Relaxed structures: CuAl with Au on 2 of 10 Cu sites

The cell and atoms relaxed within their starting symmetry. The learned potential PET-MAD chose the sites of any additives.

The crystal (Al5AuCu4), relaxed in r2SCAN:
{"group": "C2/m", "cell": {"a": 12.202, "b": 4.07, "c": 7.029, "beta": 124.29}, "sites": [["Al", "2d", 0, 0.5, 0.5], ["Al", "4i", 0.1382, 0.5, 0.0036], ["Al", "4i", 0.1587, 0, 0.4647], ["Au", "2a", 0, 0, 0], ["Cu", "4i", 0.1039, 0, 0.7528], ["Cu", "4i", 0.2356, 0.5, 0.7464]]}
